Relaxed crystal structures

RbPaF6 (Cmme), relaxed in r2SCAN+rVV10:
{"group": "Cmme", "cell": {"a": 7.912, "b": 10.804, "c": 6.902}, "sites": [["Rb", "4g", 0, 0.25, 0.4826], ["Pa", "4e", 0.25, 0.25, 0], ["F", "8m", 0, 0.1406, 0.0379], ["F", "16o", 0.2239, 0.1341, 0.7552]]}

RbLu2F7 (Cmmm), relaxed in r2SCAN+rVV10:
{"group": "Cmmm", "cell": {"a": 6.838, "b": 11.067, "c": 4.258}, "sites": [["Rb", "2c", 0.5, 0, 0.5], ["Lu", "4i", 0, 0.1937, 0], ["F", "2a", 0, 0, 0], ["F", "8p", 0.3107, 0.1442, 0], ["F", "4j", 0, 0.2073, 0.5]]}

RbYbF3 (Pm-3m), relaxed in r2SCAN+rVV10:
{"group": "Pm-3m", "cell": {"a": 4.515}, "sites": [["Rb", "1b", 0.5, 0.5, 0.5], ["Yb", "1a", 0, 0, 0], ["F", "3d", 0.5, 0, 0]]}

RbPbF3 (Pm-3m), relaxed in r2SCAN+rVV10:
{"group": "Pm-3m", "cell": {"a": 4.77}, "sites": [["Rb", "1b", 0.5, 0.5, 0.5], ["Pb", "1a", 0, 0, 0], ["F", "3d", 0.5, 0, 0]]}

RbLu2F7 (Imma), relaxed in r2SCAN+rVV10:
{"group": "Imma", "cell": {"a": 7.907, "b": 17.636, "c": 4.333}, "sites": [["Rb", "4d", 0.25, 0.25, 0.75], ["Lu", "8h", 0, 0.0862, 0.3115], ["F", "4a", 0, 0, 0], ["F", "8f", 0.3399, 0, 0], ["F", "8h", 0, 0.1411, 0.7773], ["F", "8g", 0.25, 0.1454, 0.25]]}

RbBi2F7 (C2/m), relaxed in r2SCAN+rVV10:
{"group": "C2/m", "cell": {"a": 14.03, "b": 3.679, "c": 6.073, "beta": 111.32}, "sites": [["Rb", "2c", 0, 0, 0.5], ["Bi", "4i", 0.1743, 0, 0.1947], ["F", "2a", 0, 0, 0], ["F", "4i", 0.5996, 0, 0.3057], ["F", "4i", 0.792, 0, 0.3944], ["F", "4i", 0.6645, 0, 0.9199]]}

RbLu2F7 (C2/m), relaxed in r2SCAN+rVV10:
{"group": "C2/m", "cell": {"a": 13.439, "b": 3.459, "c": 5.885, "beta": 110.31}, "sites": [["Rb", "2c", 0, 0, 0.5], ["Lu", "4i", 0.1761, 0, 0.1963], ["F", "2a", 0, 0, 0], ["F", "4i", 0.6007, 0, 0.302], ["F", "4i", 0.7885, 0, 0.3873], ["F", "4i", 0.6718, 0, 0.9297]]}

RbLu2F7 (Pmmn), relaxed in r2SCAN+rVV10:
{"group": "Pmmn", "origin": 2, "cell": {"a": 12.598, "b": 3.403, "c": 5.944}, "sites": [["Rb", "2a", 0.25, 0.25, 0.2288], ["Lu", "4f", 0.4254, 0.25, 0.7554], ["F", "2a", 0.25, 0.25, 0.6619], ["F", "4f", 0.6497, 0.25, 0.0802], ["F", "4f", 0.461, 0.25, 0.1445], ["F", "4f", 0.5787, 0.25, 0.5076]]}

RbBi2F7 (Pmmn), relaxed in r2SCAN+rVV10:
{"group": "Pmmn", "origin": 2, "cell": {"a": 13.038, "b": 3.64, "c": 6.129}, "sites": [["Rb", "2a", 0.25, 0.25, 0.2367], ["Bi", "4f", 0.4241, 0.25, 0.759], ["F", "2a", 0.25, 0.25, 0.6727], ["F", "4f", 0.6498, 0.25, 0.0699], ["F", "4f", 0.4571, 0.25, 0.1415], ["F", "4f", 0.5857, 0.25, 0.5093]]}
